Relaxed structures from a DFT study of CH2CNCH2 adsorbed on Si-terminated IrSi(011) (axes b < a < c)

They can include metastable forms and reference structures, such as a clean host or a free molecule. Learned potentials proposed many of the starting structures, and made any amorphous part.

A slab (C3H4Ir48NSi48), relaxed in rev-vdW-DF2 with the first 48 atoms held:
104
Lattice="13.176 0 0 -5.5698 11.9409 0 0 0 22.5" pbc="T T F"
Si 6.923 2.416 6
Si -0.296 2.818 6
Si 2.237 5.401 6
Si 8.194 5.803 6
Si -2.449 8.386 6
Si 3.507 8.788 6
Si 6.04 11.371 6
Si -1.179 11.774 6
Ir 0.398 0.6 6.788
Ir 4.62 2.107 6.788
Ir 8.888 3.585 6.788
Ir -0.066 5.092 6.788
Ir 4.201 6.571 6.788
Ir 8.423 8.078 6.788
Ir -0.485 9.556 6.788
Ir 3.737 11.063 6.788
Ir 6.696 0.194 7.05
Ir 10.963 1.672 7.05
Ir 2.009 3.179 7.05
Ir 6.277 4.657 7.05
Ir -2.677 6.164 7.05
Ir 1.59 7.643 7.05
Ir 5.812 9.15 7.05
Ir -3.096 10.628 7.05
Si 2.703 0.961 7.837
Si 8.66 1.364 7.837
Si 11.193 3.947 7.837
Si 3.973 4.349 7.837
Si 6.506 6.932 7.837
Si -0.713 7.334 7.837
Si 1.82 9.917 7.837
Si 7.777 10.319 7.837
Si 12.434 0.724 8.916
Si 5.215 1.126 8.916
Si 7.747 3.709 8.916
Si 0.528 4.111 8.916
Si 3.061 6.694 8.916
Si 9.018 7.096 8.916
Si -1.625 9.68 8.916
Si 4.331 10.082 8.916
Ir 10.131 0.415 9.704
Ir 1.222 1.894 9.704
Ir 5.444 3.401 9.704
Ir 9.712 4.879 9.704
Ir 0.758 6.386 9.704
Ir 5.025 7.864 9.704
Ir -3.929 9.371 9.704
Ir 0.339 10.849 9.704
Ir 7.545 1.542 9.945
Ir -1.375 2.965 9.895
Ir 2.834 4.488 9.905
Ir 7.113 5.953 9.911
Ir -1.851 7.477 9.879
Ir 2.418 8.932 9.903
Ir 6.636 10.464 9.902
Ir -2.267 11.923 9.915
Si 3.502 2.27 10.721
Si -1.164 5.249 10.699
Si 4.817 5.626 10.736
Si 7.312 8.243 10.709
Si 0.119 8.611 10.746
Si 2.638 11.229 10.684
Si -4.564 11.601 10.739
Si 9.542 2.641 10.762
Si 0.06 2.102 11.878
Si 6.078 2.446 11.873
Si 8.589 5.031 11.915
Si 1.426 5.46 11.887
Si 3.878 8.05 11.869
Si -3.261 8.461 11.865
Si -0.837 11.054 11.884
Si 5.188 11.451 11.921
Ir 6.799 0.205 12.46
Ir -2.535 6.247 12.452
Ir 5.936 9.205 12.531
Ir 10.928 1.846 12.579
Ir 2.12 3.239 12.551
Ir 6.266 4.788 12.579
Ir 1.565 7.784 12.582
Ir -3.127 10.781 12.603
Ir 7.979 7.267 12.745
Ir 3.271 10.23 12.697
Ir 4.146 1.315 12.778
Ir 8.275 2.748 12.837
Ir -0.528 4.29 12.758
Ir 3.666 5.829 12.794
Ir -1.036 8.823 12.804
Ir 7.44 11.806 12.786
Si 1.81 1.033 13.413
Si 4.375 3.59 13.41
Si -0.326 6.567 13.4
Si 5.654 6.993 13.386
Si 8.174 9.55 13.397
Si 0.951 9.99 13.407
Si 10.371 4.062 13.532
Si 9.031 0.528 13.576
C 8.743 3.003 14.955
H 8.766 5.18 15.004
C 9.404 4.304 15.189
C 8.862 0.646 15.48
H 7.937 0.131 15.795
N 8.808 2.047 15.771
H 9.7 0.194 16.033
H 9.94 4.371 16.145

A slab (C3H4Ir48NSi48), relaxed in rev-vdW-DF2 with the first 48 atoms held:
104
Lattice="13.176 0 0 -5.5698 11.9409 0 0 0 22.5" pbc="T T F"
Si 6.923 2.416 6
Si -0.296 2.818 6
Si 2.237 5.401 6
Si 8.194 5.803 6
Si -2.449 8.386 6
Si 3.507 8.788 6
Si 6.04 11.371 6
Si -1.179 11.774 6
Ir 0.398 0.6 6.788
Ir 4.62 2.107 6.788
Ir 8.888 3.585 6.788
Ir -0.066 5.092 6.788
Ir 4.201 6.571 6.788
Ir 8.423 8.078 6.788
Ir -0.485 9.556 6.788
Ir 3.737 11.063 6.788
Ir 6.696 0.194 7.05
Ir 10.963 1.672 7.05
Ir 2.009 3.179 7.05
Ir 6.277 4.657 7.05
Ir -2.677 6.164 7.05
Ir 1.59 7.643 7.05
Ir 5.812 9.15 7.05
Ir -3.096 10.628 7.05
Si 2.703 0.961 7.837
Si 8.66 1.364 7.837
Si 11.193 3.947 7.837
Si 3.973 4.349 7.837
Si 6.506 6.932 7.837
Si -0.713 7.334 7.837
Si 1.82 9.917 7.837
Si 7.777 10.319 7.837
Si 12.434 0.724 8.916
Si 5.215 1.126 8.916
Si 7.747 3.709 8.916
Si 0.528 4.111 8.916
Si 3.061 6.694 8.916
Si 9.018 7.096 8.916
Si -1.625 9.68 8.916
Si 4.331 10.082 8.916
Ir 10.131 0.415 9.704
Ir 1.222 1.894 9.704
Ir 5.444 3.401 9.704
Ir 9.712 4.879 9.704
Ir 0.758 6.386 9.704
Ir 5.025 7.864 9.704
Ir -3.929 9.371 9.704
Ir 0.339 10.849 9.704
Ir 7.523 1.502 9.913
Ir 2.829 4.473 9.911
Ir 7.119 5.955 9.911
Ir -1.854 7.485 9.907
Ir 2.423 8.941 9.901
Ir 6.635 10.456 9.919
Ir -2.265 11.913 9.893
Ir -1.363 3.021 10.009
Si 3.572 2.235 10.7
Si -1.2 5.317 10.722
Si 4.849 5.613 10.679
Si 7.309 8.237 10.73
Si 0.129 8.62 10.742
Si 2.617 11.227 10.727
Si -4.554 11.58 10.714
Si 9.491 2.642 10.76
Si 0.009 1.972 11.83
Si 1.343 5.476 11.803
Si 6.074 2.479 11.926
Si 8.567 5.069 11.896
Si 3.875 8.093 11.864
Si -3.264 8.367 11.88
Si -0.806 11.051 11.884
Si 5.205 11.399 11.892
Ir 2.041 3.17 12.436
Ir -3.109 10.714 12.524
Ir 6.791 0.252 12.571
Ir 10.911 1.767 12.636
Ir 6.213 4.789 12.587
Ir 3.597 5.804 12.623
Ir -2.505 6.172 12.594
Ir 1.569 7.78 12.55
Ir 5.923 9.174 12.583
Ir -0.491 4.149 12.704
Ir 4.147 1.327 12.798
Ir 8.325 2.847 12.804
Ir 7.96 7.246 12.77
Ir -1.039 8.787 12.789
Ir 3.253 10.256 12.778
Ir 7.459 11.74 12.784
Si 9.037 0.583 13.424
Si 1.855 0.928 13.365
Si 5.577 6.949 13.4
Si 8.194 9.505 13.407
Si 0.928 9.957 13.415
Si 10.33 3.988 13.45
Si 4.295 3.629 13.618
Si -0.317 6.613 13.596
C 1.813 3.884 14.326
N 0.629 4.416 14.485
C 3.065 3.901 15.166
C 0.234 5.621 15.21
H 3.089 3.022 15.834
H 3.201 4.813 15.77
H -0.644 5.414 15.842
H 1.051 6.057 15.802

A slab (C3H4Ir48NSi48), relaxed in rev-vdW-DF2 with the first 48 atoms held:
104
Lattice="13.176 0 0 -5.5698 11.9409 0 0 0 22.5" pbc="T T F"
Si 6.923 2.416 6
Si -0.296 2.818 6
Si 2.237 5.401 6
Si 8.194 5.803 6
Si -2.449 8.386 6
Si 3.507 8.788 6
Si 6.04 11.371 6
Si -1.179 11.774 6
Ir 0.398 0.6 6.788
Ir 4.62 2.107 6.788
Ir 8.888 3.585 6.788
Ir -0.066 5.092 6.788
Ir 4.201 6.571 6.788
Ir 8.423 8.078 6.788
Ir -0.485 9.556 6.788
Ir 3.737 11.063 6.788
Ir 6.696 0.194 7.05
Ir 10.963 1.672 7.05
Ir 2.009 3.179 7.05
Ir 6.277 4.657 7.05
Ir -2.677 6.164 7.05
Ir 1.59 7.643 7.05
Ir 5.812 9.15 7.05
Ir -3.096 10.628 7.05
Si 2.703 0.961 7.837
Si 8.66 1.364 7.837
Si 11.193 3.947 7.837
Si 3.973 4.349 7.837
Si 6.506 6.932 7.837
Si -0.713 7.334 7.837
Si 1.82 9.917 7.837
Si 7.777 10.319 7.837
Si 12.434 0.724 8.916
Si 5.215 1.126 8.916
Si 7.747 3.709 8.916
Si 0.528 4.111 8.916
Si 3.061 6.694 8.916
Si 9.018 7.096 8.916
Si -1.625 9.68 8.916
Si 4.331 10.082 8.916
Ir 10.131 0.415 9.704
Ir 1.222 1.894 9.704
Ir 5.444 3.401 9.704
Ir 9.712 4.879 9.704
Ir 0.758 6.386 9.704
Ir 5.025 7.864 9.704
Ir -3.929 9.371 9.704
Ir 0.339 10.849 9.704
Ir 7.521 1.5 9.917
Ir -1.378 2.976 9.905
Ir 2.84 4.496 9.914
Ir 7.115 5.967 9.92
Ir -1.856 7.467 9.949
Ir 2.435 8.945 9.894
Ir 6.639 10.453 9.913
Ir -2.257 11.934 9.907
Si 3.512 2.276 10.741
Si 9.497 2.656 10.721
Si -1.161 5.262 10.729
Si 4.82 5.635 10.743
Si 0.157 8.616 10.706
Si 2.625 11.226 10.744
Si -4.557 11.61 10.734
Si 7.333 8.225 10.758
Si 0.112 2.154 11.878
Si 6.133 2.493 11.879
Si 8.571 5.185 11.873
Si 1.418 5.511 11.913
Si 3.926 8.106 11.879
Si -3.272 8.472 11.889
Si -0.761 11.109 11.881
Si 5.257 11.424 11.872
Ir 6.855 0.282 12.61
Ir 10.978 1.825 12.55
Ir 2.157 3.289 12.585
Ir 6.29 4.827 12.582
Ir 1.617 7.833 12.552
Ir 6.012 9.213 12.551
Ir -3.077 10.816 12.56
Ir -2.57 6.294 12.711
Ir -1.012 8.834 12.705
Ir 4.195 1.351 12.806
Ir 8.376 2.889 12.784
Ir -0.505 4.346 12.77
Ir 3.68 5.863 12.804
Ir 3.325 10.287 12.791
Ir 7.492 11.846 12.797
Ir 8.007 7.353 13.145
Si 10.372 3.994 13.332
Si 9.106 0.632 13.399
Si 1.863 1.071 13.407
Si 4.409 3.63 13.425
Si 5.656 7.01 13.437
Si 0.962 9.986 13.402
Si 8.228 9.661 13.456
Si -0.236 6.637 13.608
C -2.89 6.498 14.794
H 8.437 5.478 15.019
C 8.822 6.509 14.951
C -0.591 6.644 15.507
N -2.019 6.632 15.696
H 8.489 7.105 15.813
H -0.14 5.78 16.021
H -0.166 7.553 15.964

A slab (C3H4Ir48NSi48), relaxed in rev-vdW-DF2 with the first 48 atoms held:
104
Lattice="13.176 0 0 -5.5698 11.9409 0 0 0 22.5" pbc="T T F"
Si 6.923 2.416 6
Si -0.296 2.818 6
Si 2.237 5.401 6
Si 8.194 5.803 6
Si -2.449 8.386 6
Si 3.507 8.788 6
Si 6.04 11.371 6
Si -1.179 11.774 6
Ir 0.398 0.6 6.788
Ir 4.62 2.107 6.788
Ir 8.888 3.585 6.788
Ir -0.066 5.092 6.788
Ir 4.201 6.571 6.788
Ir 8.423 8.078 6.788
Ir -0.485 9.556 6.788
Ir 3.737 11.063 6.788
Ir 6.696 0.194 7.05
Ir 10.963 1.672 7.05
Ir 2.009 3.179 7.05
Ir 6.277 4.657 7.05
Ir -2.677 6.164 7.05
Ir 1.59 7.643 7.05
Ir 5.812 9.15 7.05
Ir -3.096 10.628 7.05
Si 2.703 0.961 7.837
Si 8.66 1.364 7.837
Si 11.193 3.947 7.837
Si 3.973 4.349 7.837
Si 6.506 6.932 7.837
Si -0.713 7.334 7.837
Si 1.82 9.917 7.837
Si 7.777 10.319 7.837
Si 12.434 0.724 8.916
Si 5.215 1.126 8.916
Si 7.747 3.709 8.916
Si 0.528 4.111 8.916
Si 3.061 6.694 8.916
Si 9.018 7.096 8.916
Si -1.625 9.68 8.916
Si 4.331 10.082 8.916
Ir 10.131 0.415 9.704
Ir 1.222 1.894 9.704
Ir 5.444 3.401 9.704
Ir 9.712 4.879 9.704
Ir 0.758 6.386 9.704
Ir 5.025 7.864 9.704
Ir -3.929 9.371 9.704
Ir 0.339 10.849 9.704
Ir 7.519 1.513 9.908
Ir -1.379 2.972 9.901
Ir 2.834 4.486 9.918
Ir 7.109 5.947 9.895
Ir -1.849 7.474 9.916
Ir 6.633 10.447 9.914
Ir -2.25 11.928 9.911
Ir 2.438 8.989 9.991
Si 3.507 2.268 10.735
Si 9.504 2.65 10.741
Si -1.183 5.258 10.73
Si 4.82 5.609 10.715
Si 7.372 8.205 10.718
Si 2.606 11.282 10.715
Si -4.514 11.581 10.678
Si 0.122 8.612 10.761
Si 3.828 7.951 11.831
Si 5.161 11.449 11.807
Si 0.084 2.136 11.865
Si 6.12 2.393 11.882
Si 8.577 5.085 11.885
Si 1.413 5.437 11.893
Si -3.29 8.458 11.927
Si -0.795 11.044 11.896
Ir 5.869 9.153 12.431
Ir 10.955 1.817 12.547
Ir 6.276 4.741 12.518
Ir 6.889 0.197 12.6
Ir 2.134 3.214 12.593
Ir -2.576 6.23 12.578
Ir 1.557 7.75 12.636
Ir -3.145 10.766 12.594
Ir 7.418 11.787 12.614
Ir 3.327 10.113 12.745
Ir 4.169 1.278 12.774
Ir 8.345 2.817 12.789
Ir -0.54 4.294 12.783
Ir 3.67 5.778 12.792
Ir 7.965 7.308 12.82
Ir -1.037 8.822 12.81
Si 1.786 0.988 13.399
Si 4.404 3.539 13.409
Si 10.31 3.991 13.416
Si -0.323 6.562 13.421
Si 5.681 6.89 13.357
Si 0.965 9.958 13.455
Si 9.084 0.641 13.6
Si 8.102 9.619 13.621
N 5.581 9.807 14.4
C 4.438 10.435 14.447
C 6.841 9.897 15.163
C 4.042 11.627 15.237
H 6.936 10.857 15.695
H 3.119 11.452 15.811
H 10.394 0.133 15.869
H 6.898 9.065 15.884

A slab (C3H4Ir48NSi48), relaxed in rev-vdW-DF2 with the first 48 atoms held:
104
Lattice="13.176 0 0 -5.5698 11.9409 0 0 0 22.5" pbc="T T F"
Si 6.923 2.416 6
Si -0.296 2.818 6
Si 2.237 5.401 6
Si 8.194 5.803 6
Si -2.449 8.386 6
Si 3.507 8.788 6
Si 6.04 11.371 6
Si -1.179 11.774 6
Ir 0.398 0.6 6.788
Ir 4.62 2.107 6.788
Ir 8.888 3.585 6.788
Ir -0.066 5.092 6.788
Ir 4.201 6.571 6.788
Ir 8.423 8.078 6.788
Ir -0.485 9.556 6.788
Ir 3.737 11.063 6.788
Ir 6.696 0.194 7.05
Ir 10.963 1.672 7.05
Ir 2.009 3.179 7.05
Ir 6.277 4.657 7.05
Ir -2.677 6.164 7.05
Ir 1.59 7.643 7.05
Ir 5.812 9.15 7.05
Ir -3.096 10.628 7.05
Si 2.703 0.961 7.837
Si 8.66 1.364 7.837
Si 11.193 3.947 7.837
Si 3.973 4.349 7.837
Si 6.506 6.932 7.837
Si -0.713 7.334 7.837
Si 1.82 9.917 7.837
Si 7.777 10.319 7.837
Si 12.434 0.724 8.916
Si 5.215 1.126 8.916
Si 7.747 3.709 8.916
Si 0.528 4.111 8.916
Si 3.061 6.694 8.916
Si 9.018 7.096 8.916
Si -1.625 9.68 8.916
Si 4.331 10.082 8.916
Ir 10.131 0.415 9.704
Ir 1.222 1.894 9.704
Ir 5.444 3.401 9.704
Ir 9.712 4.879 9.704
Ir 0.758 6.386 9.704
Ir 5.025 7.864 9.704
Ir -3.929 9.371 9.704
Ir 0.339 10.849 9.704
Ir 7.508 1.492 9.908
Ir -1.372 2.966 9.856
Ir 2.834 4.485 9.903
Ir 7.112 5.957 9.908
Ir -1.849 7.469 9.911
Ir 2.424 8.945 9.914
Ir -2.245 11.934 9.908
Ir 6.663 10.483 9.952
Si 3.509 2.27 10.744
Si 9.47 2.67 10.685
Si -1.176 5.239 10.725
Si 4.817 5.626 10.731
Si 7.324 8.23 10.729
Si 0.127 8.622 10.739
Si -4.516 11.615 10.717
Si 2.59 11.236 10.752
Si 5.141 11.379 11.842
Si 0.141 2.062 11.883
Si 6.124 2.437 11.906
Si 8.577 5.068 11.896
Si 1.435 5.448 11.88
Si 3.87 8.055 11.882
Si -3.25 8.437 11.886
Si -0.774 11.079 11.898
Ir 10.966 1.844 12.362
Ir 5.929 9.16 12.543
Ir -3.145 10.808 12.546
Ir 6.869 0.251 12.648
Ir 2.147 3.231 12.563
Ir 6.273 4.781 12.562
Ir -2.539 6.205 12.561
Ir 1.569 7.784 12.59
Ir 7.295 11.741 12.75
Ir 4.159 1.291 12.794
Ir 8.371 2.791 12.777
Ir -0.498 4.273 12.776
Ir 3.668 5.814 12.785
Ir 7.994 7.274 12.782
Ir -1.025 8.832 12.787
Ir 3.285 10.24 12.754
Si 4.386 3.572 13.418
Si 10.347 3.96 13.37
Si -0.304 6.564 13.396
Si 5.646 6.971 13.399
Si 8.191 9.568 13.399
Si 0.959 9.985 13.441
Si 9.24 0.588 13.59
Si 1.84 1.012 13.584
C 12.657 0.516 14.735
C 0.857 0.921 15.237
C 10.204 0.342 15.327
N 11.609 0.569 15.416
H 4.419 11.262 15.691
H 1.271 0.099 15.848
H 0.82 1.833 15.851
H 9.703 1.04 16.022
